Relaxed structures: Au3Zn on amorphous SiO2

The learned potential PET-MAD made the oxide and the electrode by melting and quenching. DFT then relaxed the atoms toward forces of 0.1 eV/Å.

A periodic stack of oxide and electrode (Au55O68Si34Zn18), relaxed in r2SCAN:
175
Lattice="10.5 0 0 0 10.5 0 0 0 26.497" pbc="T T T"
Si 5.398 1.52 0.021
Si 2.264 7.737 0.125
O 6.536 8.145 0.157
O 3.974 2.198 0.314
O 1.784 6.194 0.299
Si 5.061 8.874 0.308
O 9.025 9.294 0.356
O 8.318 3.607 0.58
Si 7.925 8.332 1.014
Si 2.772 2.97 1.058
O 6.471 1.79 1.192
O 1.88 8.73 1.352
O 8.727 6.973 1.479
Si 7.835 2.489 1.713
O 1.808 1.977 1.883
O 4.709 9.016 1.869
O 8.942 1.336 2.066
O 3.416 4.043 2.098
O 7.397 9.019 2.369
Si 5.882 9.149 2.928
Si 1.614 9.278 2.874
O 0.034 9.768 2.875
Si 9.038 6.561 3.009
O 7.446 3.122 3.167
Si 9.608 0.543 3.348
O 10.259 5.504 3.448
O 2.383 0.1 3.476
Si 1.755 1.622 3.464
O 5.868 0.097 3.619
Si 3.548 4.013 3.717
O 7.667 6.02 3.695
O 2.199 8.041 3.767
O 5.618 7.912 3.898
O 0.22 1.555 4.004
O 9.648 7.667 4.104
O 2.555 2.812 4.245
O 5.033 3.571 4.153
O 3.261 5.521 4.257
O 8.437 0.161 4.442
Si 6.542 3.156 4.516
Si 2.755 6.956 4.841
Si 6.863 0.236 4.901
Si 10.379 6.39 4.885
Si 7.648 5.766 5.314
O 6.58 1.759 5.385
O 7.132 4.258 5.54
Si 5.587 7.979 5.502
O 1.321 6.556 5.586
O 3.977 7.618 5.75
O 6.293 9.471 5.838
O 9.191 5.867 5.89
O 6.614 6.82 5.995
Zn 5.261 2.024 8.144
Au 9.941 0.148 8.344
Au 5.096 4.601 8.315
Au 2.311 4.471 8.353
Au 2.705 1.84 8.518
Au 0.013 2.901 8.502
Au 0.038 7.886 8.528
Au 2.049 9.774 8.45
Au 4.69 10.052 8.482
Au 7.904 4.48 8.593
Au 2.634 7.142 8.639
Au 7.413 9.713 8.562
Au 7.794 1.849 8.657
Au 5.327 7.291 8.777
Au 8.009 7.11 8.879
Zn 10.285 5.448 9.198
Zn 6.329 3.324 10.343
Zn 3.815 5.368 10.393
Zn 0.296 9.686 10.525
Zn 1.409 3.803 10.761
Au 5.895 9.093 10.846
Zn 3.814 0.238 10.876
Au 9.342 1.413 11.046
Au 1.62 6.338 11.358
Au 1.576 1.395 11.546
Au 3.86 2.981 11.463
Zn 7.533 7.164 11.482
Au 6.088 1.17 11.82
Au 9.787 4.988 11.752
Au 5.848 5.264 12.001
Au 4.096 7.39 12.053
Au 9.937 7.84 12.172
Au 2.081 9.179 12.279
Au 7.803 3.281 12.509
Au 7.991 9.707 12.521
Zn 10.362 2.821 13.116
Zn 10.446 10.451 13.08
Au 3.329 5.002 13.431
Zn 5.43 9.344 13.379
Au 3.44 0.887 13.56
Au 7.983 5.854 13.771
Au 5.372 2.936 14.081
Zn 7.334 1.204 14.24
Au 1.474 7.172 14.173
Au 5.053 6.778 14.788
Au 0.495 4.738 14.881
Au 7.171 8.324 15.027
Au 3.422 9.051 14.976
Au 0.757 1.362 15.065
Zn 9.596 7.211 15.229
Au 9.105 10.135 15.236
Au 2.847 3.064 15.28
Au 8.767 3.154 15.254
Zn 5.126 0.501 15.481
Zn 6.483 4.753 15.563
Zn 0.952 9.233 15.64
Zn 2.866 5.722 15.898
Au 7.155 1.188 16.998
Au 6.928 6.649 17.531
Au 4.557 1.878 17.649
Au 4.744 4.531 17.596
Zn 7.716 9.143 17.568
Au 1.872 1.534 17.689
Au 9.922 4.601 17.75
Au 4.309 7.2 17.667
Au 9.684 1.939 17.763
Au 7.357 3.844 17.796
Au 2.428 9.412 17.763
Au 5.205 9.722 17.775
Au 2.062 4.197 17.895
Au 9.533 7.213 17.886
Au 1.662 6.858 17.999
Au 10.19 9.839 17.952
O 3.278 9.99 20.428
O 7.851 0.686 20.608
O 3.327 2.358 20.582
O 4.622 4.838 20.558
O 5.019 7.589 20.722
O 9.965 9.405 20.803
O 5.821 2.56 21.075
Si 4.51 9.111 21.098
O 5.598 10.335 21.146
Si 2.933 0.914 21.207
Si 4.418 3.371 21.263
O 1.325 0.894 21.359
Si 6.514 1.156 21.423
Si 4.924 6.143 21.515
Si 8.605 10.049 21.487
Si 0.377 10.232 21.921
O 7.546 8.987 22.121
O 6.228 5.652 22.433
O 3.65 6.21 22.533
O 9.526 0.333 22.629
O 3.965 8.835 22.608
O 3.72 0.898 22.658
O 3.91 3.664 22.796
O 7.083 1.38 22.936
O 1.184 9.295 22.946
Si 4.128 10.108 23.581
Si 3.596 5.03 23.652
Si 6.959 8.885 23.652
O 5.724 9.945 23.969
Si 6.299 5.888 24.082
O 6.299 7.497 24.064
Si 7.431 1.889 24.422
O 8.421 3.169 24.422
O 2.163 5.077 24.4
O 8.348 9.024 24.459
Si 1.442 9.527 24.527
O 4.885 5.281 24.649
O 2.947 10.145 24.712
O 7.534 5.406 25.051
O 0.195 10.379 25.131
O 6.002 2.166 25.154
O 1.429 8.124 25.292
O 8.223 0.868 25.403
Si 9.132 10.048 25.428
Si 8.635 4.287 25.585
O 10.167 4.893 25.582
Si 1.301 4.988 25.791
O 3.858 7.944 26.244
O 5.168 10.424 26.355
O 1.796 3.625 26.471

A periodic stack of oxide and electrode (Au55O68Si34Zn18), relaxed in r2SCAN:
175
Lattice="10.5 0 0 0 10.5 0 0 0 27.3064" pbc="T T T"
O 1.376 6.95 0.045
O 3.543 1.043 0.26
O 2.598 4.629 0.709
O 5.157 9.538 1.044
O 9.95 8.588 1.108
Si 6.559 8.773 1.224
Si 0.434 7.32 1.322
Si 4.131 0.196 1.478
O 10.099 5.94 1.544
O 7.713 9.867 1.49
O 9.947 0.631 1.953
O 1.589 2.369 1.97
Si 2.336 3.828 2.114
Si 9.212 9.692 2.061
O 2.86 9.904 2.094
O 4.906 1.285 2.396
O 9.783 3.345 2.429
O 6.41 7.713 2.463
Si 0.134 1.946 2.608
O 1.328 7.769 2.608
Si 10.268 4.868 2.753
O 3.714 3.564 2.901
O 1.369 4.744 3.045
O 3.848 7.589 3.071
Si 2.603 8.636 3.07
Si 4.442 2.281 3.567
Si 5.305 8.014 3.624
O 9.051 9.11 3.57
O 9.521 5.598 3.954
O 5.324 9.603 4.037
O 0.349 1.479 4.162
O 5.685 2.925 4.395
O 2.437 9.329 4.527
O 3.503 1.426 4.558
O 8.426 2.981 4.624
O 7.139 5.205 5.027
Si 6.955 3.577 5.061
O 5.588 7.573 5.186
Si 8.74 9.022 5.164
Si 8.66 5.832 5.281
Si 3.045 0.094 5.357
O 8.745 7.426 5.61
O 7.306 9.655 5.626
Si 0.247 0.864 5.662
Si 5.705 9.192 5.672
O 9.883 9.992 5.811
O 1.751 0.596 6.216
Si 8.963 3.174 6.187
O 4.333 10.051 6.265
O 9.347 4.765 6.372
O 10.039 2.059 6.555
O 7.323 3.059 6.646
Au 2.005 5.568 7.597
Au 6.305 8.514 8.144
Zn 6.463 3.147 8.489
Au 4.24 4.26 8.51
Zn 4.142 9.713 8.464
Au 1.553 8.066 8.71
Au 6.565 5.78 8.82
Au 4.143 7.072 8.896
Au 8.115 10.354 8.921
Zn 10.408 5.747 8.956
Au 1.807 3.151 9.092
Au 2.013 0.27 9.268
Au 8.592 7.569 9.365
Au 4.577 1.629 9.479
Au 10.056 1.691 9.626
Au 8.549 4.075 9.66
Zn 10.31 9.546 9.922
Zn 2.365 5.593 10.268
Zn 7.505 1.786 10.48
Au 0.279 7.065 11.229
Au 0.306 4.273 11.327
Au 4.483 6.043 11.649
Au 3.066 8.463 11.607
Au 5.755 3.439 11.66
Au 7.365 5.926 11.729
Au 2.919 0.72 11.923
Au 3.009 3.537 11.948
Zn 8.594 8.358 11.895
Au 5.669 0.646 11.987
Au 5.978 8.427 12.182
Au 0.354 1.753 12.437
Au 0.506 9.552 12.445
Au 8.396 0.38 12.477
Au 8.403 3.366 12.62
Zn 1.581 7.062 13.47
Au 9.642 5.928 13.613
Zn 1.093 3.916 13.775
Zn 5.947 6.342 13.897
Au 3.523 5.24 14.226
Au 3.865 1.918 14.276
Au 3.84 8.131 14.299
Au 6.057 3.703 14.446
Au 7.908 8.248 14.462
Au 5.771 10.194 14.656
Au 7.873 1.676 15.049
Au 9.876 10.228 15.089
Au 1.254 1.732 15.286
Au 9.698 3.602 15.62
Au 1.458 8.485 15.626
Au 7.747 5.589 15.688
Zn 3.228 10.358 15.677
Au 1.218 5.53 15.802
Zn 9.706 7.379 16.073
Zn 5.54 1.77 16.222
Au 5.711 7.783 16.234
Zn 3.025 3.527 16.267
Zn 5.114 5.233 16.269
Zn 7.694 9.997 16.526
Zn 3.71 8.198 17.939
Au 1.746 2.01 18.088
Au 3.23 5.572 18.108
Au 4.108 0.399 18.241
Au 9.533 1.472 18.163
Au 5.004 3.374 18.163
Au 7.847 3.812 18.166
Zn 10.489 4.07 18.201
Au 0.984 7.029 18.268
Au 1.558 9.752 18.261
Au 6.818 1.237 18.436
Au 8.832 6.388 18.394
Au 9.313 9.152 18.394
Au 6.068 6.114 18.502
Au 6.402 9.011 18.605
O 0.272 4.025 20.323
O 2.568 2.902 21.079
O 6.184 6.381 21.239
O 5.018 1.639 21.266
Si 0.986 2.901 21.366
O 0.363 1.414 21.465
O 0.098 9.125 21.491
O 8.681 5.005 21.644
Si 10.294 4.967 21.631
Si 4.009 2.856 21.783
O 4.729 4.279 21.81
O 0.345 6.472 21.89
Si 7.614 6.159 22.057
O 8.459 7.534 22.102
Si 0.218 0.042 22.321
Si 10.055 7.828 22.318
Si 5.352 5.605 22.466
O 0.561 3.9 22.618
Si 4.925 0.954 22.763
O 4.163 10.028 22.827
O 9.334 0.024 23.207
O 1.545 10.405 23.242
O 3.883 2.161 23.269
O 6.762 5.53 23.34
O 4.185 6.295 23.312
O 6.28 0.996 23.635
O 10.185 8.21 23.918
Si 2.907 9.819 23.867
O 2.787 8.257 24.258
Si 9.207 9.425 24.434
O 10.398 2.327 24.635
Si 3.86 7.113 24.679
O 7.782 8.695 24.686
O 5.241 7.837 25.131
O 3.288 0.14 25.189
Si 6.381 1.192 25.26
O 7.842 1.808 25.631
Si 9.446 1.508 25.73
O 5.093 2.058 25.746
Si 6.508 8.663 25.696
O 9.614 10.369 25.707
O 2.372 2.524 25.809
Si 0.829 3.001 25.844
O 3.226 6.095 25.781
O 6.179 10.233 25.923
Si 3.58 1.48 26.037
O 0.947 4.62 26.006
Si 2.043 5.571 26.787
O 10.303 2.25 26.947
O 6.88 8.013 27.133

A periodic stack of oxide and electrode (Au55O68Si34Zn18), relaxed in r2SCAN:
175
Lattice="10.5 0 0 0 10.5 0 0 0 27.8322" pbc="T T T"
O 3.222 3.432 0.066
Si 2.177 6.475 0.242
Si 0.911 0.193 0.499
O 10.39 3.21 0.488
O 0.597 6.651 0.611
Si 10.062 7.908 0.594
O 0.382 9.245 0.928
O 2.974 5.654 1.418
O 5.434 9.369 1.382
Si 3.081 4.024 1.581
O 8.876 7.802 1.675
O 0.874 1.165 1.788
Si 0.405 2.715 1.956
O 1.717 3.577 2.339
O 6.122 1.306 2.42
O 4.32 3.377 2.385
Si 5.976 10.176 2.672
O 9.731 2.864 3.066
O 7.412 9.524 3.134
Si 5.463 2.585 3.209
Si 8.527 8.317 3.16
O 6.426 3.779 3.74
O 4.74 9.989 3.737
O 7.925 7.031 3.926
O 9.959 8.649 3.898
O 2.465 1.125 4.373
O 4.912 1.882 4.58
Si 9.573 3.356 4.618
O 9.621 4.987 4.594
Si 3.972 0.564 4.681
O 3.719 5.798 4.898
Si 8.631 6.177 5.107
O 1.389 6.929 5.114
Si 0.21 8.072 5.241
Si 6.814 4.005 5.314
O 0.335 2.666 5.355
O 8.144 3.004 5.385
Si 1.797 2.026 5.607
O 2.826 3.287 5.811
O 7.371 5.448 5.808
Si 3.853 4.512 5.94
Si 2.796 6.757 5.927
O 0.894 9.345 5.937
O 9.499 7.239 5.99
O 5.379 3.977 6.136
O 3.825 10.371 6.161
O 3.05 8.162 6.65
O 1.746 0.995 6.841
Si 2.227 9.803 6.828
O 3.161 5.521 7.115
Zn 5.125 10.042 7.654
Au 8.695 2.879 8.694
Au 0.262 4.588 8.695
Au 7.056 8.85 8.802
Au 8.304 5.64 8.857
Au 9.759 8.038 8.893
Au 9.328 0.206 9.041
Au 6.626 1.092 9.026
Zn 3.716 5.228 9.059
Au 1.571 9.758 9.177
Au 5.97 3.741 9.293
Au 1.601 6.861 9.633
Au 4.016 8.56 9.646
Au 3.848 0.865 9.653
Zn 0.583 2.062 9.66
Au 5.882 6.488 9.737
Au 2.119 3.951 10.596
Zn 8.101 7.441 10.849
Zn 8.373 1.559 11.148
Zn 10.253 5.681 11.11
Zn 4.393 2.885 11.198
Au 7.848 4.623 11.512
Au 3.707 6.262 11.499
Au 0.25 0.274 11.638
Au 5.795 0.724 11.813
Zn 1.934 8.748 11.803
Zn 5.494 8.235 11.874
Au 10.297 3.121 12.177
Au 7.949 9.651 12.292
Au 2.93 0.693 12.437
Au 10.018 7.924 12.636
Au 5.339 4.561 13
Au 1.348 5.946 13.174
Au 7.254 6.752 13.243
Au 2.66 3.457 13.281
Au 7.504 2.671 13.37
Zn 9.396 4.997 13.702
Au 3.46 7.828 13.702
Zn 4.83 2.031 13.829
Au 5.573 9.633 14.09
Au 0.849 1.398 14.274
Au 9.001 0.148 15.157
Au 1.056 8.188 15.182
Au 3.511 5.323 15.256
Au 3.082 10.123 15.294
Au 8.817 7.894 15.421
Au 9.407 2.98 15.547
Au 6.509 1.382 15.649
Au 5.705 7.17 15.579
Zn 1.589 3.482 15.739
Au 7.777 5.283 15.716
Zn 5.662 3.942 15.818
Au 0.195 5.62 15.902
Au 3.785 2.166 16.198
Zn 6.882 9.405 16.366
Zn 3.308 7.66 16.524
Zn 0.75 10.434 16.46
Au 7.649 3.265 17.825
Au 9.766 1.495 18.281
Au 7.103 0.622 18.424
Au 2.232 3.478 18.386
Zn 10.22 4.057 18.445
Au 1.799 6.11 18.443
Au 1.996 0.857 18.543
Au 5.01 3.801 18.495
Au 9.642 6.521 18.535
Au 10.216 9.239 18.534
Zn 4.541 1.24 18.577
Au 7.048 5.822 18.573
Au 4.45 6.458 18.586
Au 7.639 8.448 18.634
Au 5.018 9.185 18.555
Au 2.358 8.746 18.688
O 7.205 2.547 20.854
O 9.598 3.543 21.295
O 9.659 0.885 21.384
Si 8.703 2.203 21.544
O 10.21 8.644 21.645
O 0.289 5.951 21.911
O 5.289 1.23 22.097
Si 6.443 2.366 22.321
Si 10.092 4.568 22.438
Si 9.893 10.086 22.367
Si 0.27 7.434 22.602
O 7.929 2.047 23
O 1.738 7.926 23.113
O 8.461 9.878 23.064
O 3.354 10.042 23.127
Si 4.637 0.475 23.401
O 5.777 3.428 23.374
O 0.586 3.695 23.391
O 8.83 5.006 23.39
O 0.676 10.302 23.381
Si 2.001 9.398 23.772
O 9.796 7.343 23.915
O 5.912 10.164 23.971
Si 7.485 9.998 24.32
O 4.179 1.648 24.436
Si 9.239 5.989 24.63
Si 5.104 2.947 24.791
Si 0.471 3.783 25.007
O 7.542 8.611 25.094
O 7.993 0.668 25.302
O 0.015 5.302 25.369
O 2.21 9.237 25.378
O 4.284 4.141 25.492
O 9.85 2.834 25.657
O 1.857 3.332 25.659
O 8.037 6.217 25.686
O 6.154 2.446 25.903
Si 7.873 7.698 26.347
Si 7.181 1.373 26.503
Si 2.989 4.14 26.457
O 4.531 9.344 26.649
O 2.461 5.638 26.716
Si 2.938 9.253 26.831
O 9.319 8.036 26.996
O 10.436 0.821 27.208
Si 9.734 2.277 27.161
O 6.58 0.17 27.372
O 6.67 7.943 27.401
O 8.167 2.165 27.494
Si 5.799 9.3 27.646
O 2.388 0.015 27.691
O 2.727 7.945 27.754

A periodic stack of oxide and electrode (Au55O68Si34Zn18), relaxed in r2SCAN:
175
Lattice="10.5 0 0 0 10.5 0 0 0 26.7458" pbc="T T T"
Si 1.842 2.69 0.056
O 3.923 9.157 0.077
Si 7.847 4.463 0.227
O 6.554 5.42 0.261
Si 5.053 5.81 0.704
O 0.473 3.204 0.761
O 9.176 5.2 0.779
O 8.521 9.269 0.865
O 3.05 2.52 1.083
O 7.654 3.154 1.147
O 1.19 5.688 1.35
Si 0.005 4.588 1.461
O 5.02 7.214 1.514
Si 3.971 8.449 1.553
O 4.486 4.657 1.667
O 2.502 7.906 1.939
O 5.442 2.21 2.051
Si 4.129 3.15 2.096
O 10.376 7.816 2.188
Si 9.46 9.141 2.165
O 10.43 10.433 2.237
Si 1.26 6.982 2.334
Si 6.922 2.676 2.499
O 4.42 9.521 2.66
O 10.246 4.373 3.055
O 7.82 1.525 3.206
O 1.336 1.883 3.277
O 8.484 9.212 3.459
Si 0.546 0.521 3.599
O 3.542 3.224 3.598
O 6.741 3.884 3.593
O 1.358 6.329 3.83
O 7.868 6.665 3.783
Si 4.87 9.669 4.206
Si 0.518 5.023 4.336
Si 7.612 8.197 4.327
O 1.472 9.927 4.327
Si 2.276 2.62 4.385
O 5.315 0.696 4.467
O 6.094 8.636 4.483
O 9.92 0.838 4.712
Si 8.465 1.46 4.712
O 1.452 3.886 5.021
Si 7.071 3.749 5.185
O 8.511 2.987 5.266
Si 8.413 6.197 5.269
O 3.704 9.369 5.278
O 2.691 1.462 5.439
O 9.884 5.57 5.37
Si 2.405 10.309 5.639
O 7.512 0.64 5.739
O 8.32 7.781 5.812
Si 5.948 1.166 5.902
O 5.973 2.812 5.906
O 7.289 5.199 5.87
O 5.257 0.529 7.156
Zn 9.651 8.717 7.528
Au 1.483 10.04 7.775
Au 1.138 7.257 8.11
Zn 3.801 0.75 8.344
Au 0.285 4.635 8.3
Au 2.941 5.155 8.297
Au 1.795 2.343 8.473
Au 9.53 2.2 8.781
Au 8.083 4.635 8.842
Au 5.582 5.789 8.799
Au 8.019 10.414 8.75
Au 4.596 3.184 8.992
Au 7.79 7.49 8.982
Au 5.535 9.22 9.116
Zn 3.591 7.534 9.218
Zn 7.001 2.225 9.477
Au 10.434 9.712 10.021
Zn 9.955 6.351 10.077
Au 2.998 9.799 10.417
Au 4.97 1.188 10.829
Au 1.179 1.443 11.148
Au 1.308 4.512 11.052
Au 1.619 7.508 11.106
Au 3.87 5.6 11.232
Au 5.864 7.519 11.228
Zn 7.717 9.522 11.151
Au 9.514 3.174 11.629
Au 5.941 3.605 11.7
Au 7.931 5.497 11.655
Au 9.608 8.01 12.09
Au 7.502 1.393 12.206
Au 3.247 2.994 12.388
Zn 9.772 0.315 12.53
Zn 3.651 8.001 12.645
Zn 3.03 0.465 12.748
Au 5.61 9.838 12.775
Zn 5.749 5.698 13.13
Au 10.227 5.5 13.207
Zn 7.405 7.97 13.322
Zn 2.404 5.298 13.371
Au 1.125 9.356 13.648
Au 4.875 1.485 14.445
Au 9.205 2.374 14.375
Au 6.61 3.688 14.772
Au 1.013 3.788 15.039
Au 4.147 6.688 14.988
Au 9.405 7.512 15.007
Au 3.708 9.421 14.974
Au 2.044 1.215 15.149
Au 3.855 3.899 15.187
Au 9.232 10.239 15.165
Au 1.469 6.843 15.277
Au 6.884 6.432 15.35
Zn 9.019 4.741 15.514
Au 6.49 9.268 15.464
Zn 7.165 1.317 15.695
Zn 1.122 9.369 16.215
Au 2.399 2.841 17.672
Au 10.233 3.61 17.712
Zn 4.934 3.651 17.734
Au 2.909 5.485 17.72
Au 7.521 3.022 17.778
Au 5.576 6.228 17.83
Au 0.241 0.851 17.914
Au 5.47 1.099 17.915
Au 8.363 5.746 17.877
Zn 0.435 6.206 17.91
Zn 7.417 8.177 17.947
Au 2.872 0.247 17.993
Au 8.098 0.251 17.977
Au 4.953 8.911 17.969
Au 9.966 8.611 18.143
Au 2.325 8.084 18.177
O 5.296 4.109 19.963
O 7.878 3.478 20.882
O 0.237 3.573 20.939
O 3.03 2.502 21.034
Si 4.11 3.766 21.1
Si 6.486 4.289 21.151
O 2.824 4.818 21.2
O 9.461 1.372 21.445
O 6.86 5.84 21.438
Si 9.303 2.983 21.549
Si 1.786 3.544 21.493
O 0.435 9.545 21.451
O 9.027 7.38 21.572
O 5.334 3.755 22.239
Si 10.18 0.246 22.34
Si 10.063 8.405 22.28
Si 7.761 6.768 22.417
O 9.192 9.617 23.013
O 1.593 3.322 23.078
O 9.101 3.365 23.096
O 6.938 8.007 23.058
O 0.444 7.583 23.361
O 0.522 0.923 23.547
O 8.34 5.85 23.609
O 2.633 5.502 23.925
Si 9.042 4.526 24.212
Si 1.59 4.335 24.316
O 5.215 9.815 24.321
Si 6.571 8.857 24.385
O 3.54 7.863 24.47
O 0.074 4.833 24.616
Si 0.653 7.993 24.929
O 1.387 9.437 24.992
Si 0.738 0.406 25.084
Si 2.992 6.505 25.125
O 7.668 9.743 25.116
O 8.16 4.011 25.45
Si 4.516 8.764 25.374
O 5.912 7.88 25.532
O 9.703 8.132 25.622
O 2.225 3.76 25.666
O 1.55 6.941 25.749
O 9.838 0.295 25.878
O 1.681 1.32 25.98
Si 8.918 9.485 26.064
O 4.023 5.927 26.203

A periodic stack of oxide and electrode (Au55O68Si34Zn18), relaxed in r2SCAN:
175
Lattice="10.5 0 0 0 10.5 0 0 0 27.3656" pbc="T T T"
O 5.257 4.668 0.086
Si 0.285 6.342 0.282
O 0.925 2.051 0.476
Si 10.489 3.394 0.629
O 4.185 8.287 0.724
O 6.925 9.833 0.764
O 0.521 4.878 0.954
O 0.439 9.986 0.998
O 10.315 7.426 1.398
Si 5.165 5.371 1.526
O 3.674 5.973 1.746
O 6.404 6.485 1.683
O 9.4 3.144 1.817
Si 3.512 7.586 2.005
Si 0.54 8.738 2.035
O 5.9 1.036 2.281
O 2.057 8.227 2.287
Si 7.035 10.328 2.266
O 8.526 0.4 2.57
O 5.75 4.549 2.85
O 8.415 5.249 3.129
Si 6.886 5.756 3.091
Si 9.202 3.842 3.266
O 4.38 7.848 3.314
O 6.757 9.131 3.344
O 10.353 9.27 3.425
Si 5.093 1.295 3.633
Si 9.615 0.19 3.767
O 0.307 1.323 3.933
O 3.726 2.116 3.954
O 0.159 3.946 4.015
Si 5.716 8.136 4.148
O 8.32 2.901 4.234
O 4.692 10.319 4.167
O 6.575 6.75 4.325
O 6.161 1.865 4.697
Si 0.506 2.633 4.923
O 8.725 0.418 5.139
Si 3.297 1.962 5.553
Si 8.509 1.993 5.577
O 1.924 2.752 5.659
O 5.125 8.476 5.672
Si 4.584 10.002 5.771
O 3.192 0.371 6.038
O 9.945 2.489 6.152
Si 5.923 1.836 6.304
O 4.499 2.62 6.483
O 5.69 0.278 6.687
O 7.409 2.285 6.76
Au 1.684 5.951 7.262
Au 10.43 7.553 8.746
Au 0.057 0.048 8.859
Au 10.484 4.722 8.987
Zn 9.377 2.443 9.143
Au 7.709 7.589 9.094
Au 7.796 4.751 9.216
Au 5.119 8.44 9.191
Au 2.793 10.295 9.18
Au 7.865 10.432 9.237
Au 1.681 2.361 9.329
Zn 2.723 4.796 9.338
Au 2.599 7.541 9.288
Au 5.203 5.775 9.402
Au 4.761 3.116 9.467
Au 5.296 0.502 9.911
Zn 9.486 8.859 10.65
Au 7.249 2.375 10.658
Zn 1.116 0.394 11.218
Zn 6.995 6.29 11.305
Zn 3.23 2.665 11.501
Au 1.183 4.369 11.586
Au 9.834 6.507 11.698
Au 3.562 6.412 11.843
Au 1.534 8.361 11.848
Zn 7.293 0.069 11.931
Au 9.71 2.11 11.957
Au 5.595 8.471 12.057
Au 5.457 4.127 12.237
Au 3.541 10.498 12.196
Au 8.294 4.379 12.542
Au 9.725 9.963 12.922
Zn 8.075 7.996 13.127
Au 1.544 1.831 13.403
Zn 4.496 2.114 13.694
Au 7.349 2.102 13.775
Au 3.022 4.294 13.759
Au 6.188 6.292 13.865
Zn 2.217 6.915 13.976
Au 5.707 10.362 13.992
Zn 1.742 9.848 14.138
Au 0.125 5.314 14.154
Zn 9.92 2.849 14.592
Au 10.489 8.149 15.036
Zn 8.291 10.082 15.022
Au 8.07 4.642 15.44
Au 3.592 0.449 15.734
Au 4.093 5.97 15.771
Au 7.933 7.483 15.758
Au 5.334 8.379 15.902
Au 0.925 1.129 16.042
Zn 6.004 1.403 16.09
Au 4.161 3.198 16.067
Zn 1.804 4.556 16.086
Au 2.572 8.345 16.103
Au 8.524 1.81 16.477
Au 10.167 5.952 16.888
Au 7.251 9.912 17.359
Au 6.483 3.7 17.503
Au 0.021 3.287 17.565
Au 2.144 6.188 18.236
Zn 7.853 5.724 18.274
Au 9.935 0.317 18.418
Au 2.527 0.791 18.457
Au 9.16 8.07 18.482
Au 2.575 3.561 18.573
Au 1.297 8.835 18.568
Zn 3.799 8.064 18.701
Au 4.809 5.486 18.776
Zn 4.772 2.38 18.912
Au 6.37 7.778 18.868
Au 7.277 1.525 19.108
Au 5.046 10.263 19.164
O 8.373 4.614 20.207
O 0.257 5.877 20.629
O 0.292 3.15 20.668
Si 9.915 4.498 20.881
O 1.489 0.73 21.607
O 1.53 8.343 21.663
Si 7.734 4.891 21.764
Si 0.953 6.787 21.837
Si 0.579 2.08 21.888
O 7.642 6.496 21.92
O 8.617 8.911 21.923
O 9.587 1.357 22.064
O 6.408 4.151 22.297
O 9.19 4.407 22.386
O 2.09 5.733 22.353
Si 1.387 9.807 22.448
Si 9.072 10.365 22.573
Si 8.666 7.479 22.722
O 10.201 6.973 22.828
O 1.352 3.116 22.978
O 3.873 3.89 23.197
O 7.672 0.175 23.299
Si 2.33 4.428 23.321
O 10.462 9.854 23.267
Si 5.444 3.617 23.525
O 2.451 9.988 23.651
O 5.794 2.035 23.771
Si 7.078 1.224 24.348
O 8.202 7.35 24.263
O 8.295 2.26 24.683
O 2.087 5.165 24.788
O 5.819 4.384 24.887
O 1.571 7.949 24.915
Si 2.026 9.522 25.148
Si 2.289 6.605 25.537
O 6.818 0.39 25.715
O 3.866 6.96 25.709
Si 8.39 7.056 25.839
O 0.982 0.036 25.895
O 3.367 9.549 26.034
O 5.823 8.568 26.069
Si 8.624 2.488 26.246
O 7.306 5.939 26.308
Si 6.454 4.565 26.358
O 9.791 6.434 26.375
O 8.322 8.573 26.434
O 9.81 3.543 26.521
Si 4.312 8.32 26.489
Si 7.016 9.521 26.575
O 7.288 3.232 26.821
O 9.226 1.083 26.895
O 1.76 6.63 27.066
Si 0.286 0.642 27.244
